Relaxed structures: P-62m TaN(11-20) on Im-3m V(100)

1 cell of TaN(11-20) on 3 of V(100), with [0001] along [001]; the film is strained by +2.5% and −0.6% in the plane and −0.2% along its normal. The learned potential PET-MAD placed the film on the substrate, for up to three pairs of terminations. DFT then relaxed up to 6 Å on each side of the interface, with the rest of the substrate held and the rest of the film rigid, and the same atoms of each slab alone.

The interface (15 N, 15 Ta and 24 V atoms), relaxed in r2SCAN+rVV10:
54
Lattice="2.9789 0 0 0 8.9367 0 0 0 38.4" pbc="T T F"
V 1.486 1.482 7.621
V 1.486 4.461 7.621
V 1.486 7.44 7.621
V 2.978 2.973 8.957
V 2.978 5.952 8.957
V 2.978 8.931 8.957
V 1.489 1.487 10.455
V 1.489 4.466 10.455
V 1.489 7.445 10.455
V 0 2.977 11.981
V 0 5.956 11.981
V 0 8.935 11.981
V 1.491 1.482 13.429
V 1.504 4.47 13.422
V 1.491 7.459 13.429
V 2.963 0.004 14.967
V 0.016 2.943 14.971
V 0.016 6.002 14.971
V 1.491 4.474 16.345
V 1.458 1.502 16.433
V 1.457 7.445 16.434
V 2.812 0.006 17.878
V 2.948 3.152 18.005
V 2.947 5.796 18.005
N 1.464 2.682 19.293
N 1.464 6.268 19.292
N 1.468 0.007 19.561
Ta 2.956 1.51 20.307
Ta 1.466 4.475 20.266
Ta 2.957 7.44 20.307
N 1.469 1.753 21.874
N 1.469 7.197 21.874
N 1.468 4.475 22.321
Ta 1.469 0.007 22.884
Ta 2.958 2.993 22.869
Ta 2.959 5.957 22.869
N 1.468 2.744 24.439
N 1.47 6.206 24.441
N 1.469 0.007 24.912
Ta 2.958 1.499 25.461
Ta 1.469 4.475 25.475
Ta 2.958 7.451 25.459
N 1.47 1.716 27.066
N 1.469 7.238 27.062
N 1.469 4.479 27.465
Ta 2.959 2.996 28.022
Ta 2.959 5.961 28.023
Ta 1.469 0.008 28.18
N 1.468 2.903 29.617
N 1.471 6.069 29.615
Ta 2.957 1.494 30.413
Ta 2.96 7.491 30.395
N 1.47 0.026 30.578
Ta 1.469 4.486 30.804

The strained slab of P-62m TaN(11-20) alone (15 N and 15 Ta atoms), relaxed in r2SCAN+rVV10:
30
Lattice="2.9789 0 0 0 8.9367 0 0 0 25.6" pbc="T T F"
N 1.469 2.751 7.097
N 1.47 6.227 7.097
N 1.47 0.021 7.474
Ta 2.958 1.548 7.921
Ta 2.96 7.43 7.922
Ta 1.47 4.489 7.977
N 1.469 1.781 9.586
N 1.47 7.198 9.586
N 1.47 4.489 10.025
Ta 1.47 0.021 10.567
Ta 2.958 2.997 10.574
Ta 2.959 5.981 10.574
N 1.468 2.757 12.142
N 1.471 6.22 12.144
N 1.47 0.021 12.615
Ta 2.959 1.512 13.164
Ta 1.469 4.489 13.177
Ta 2.958 7.465 13.162
N 1.471 1.729 14.769
N 1.47 7.251 14.764
N 1.47 4.493 15.168
Ta 2.96 3.01 15.724
Ta 2.96 5.975 15.725
Ta 1.47 0.022 15.883
N 1.469 2.917 17.319
N 1.472 6.083 17.318
Ta 2.958 1.507 18.116
Ta 2.96 7.504 18.098
N 1.471 0.04 18.28
Ta 1.47 4.5 18.507
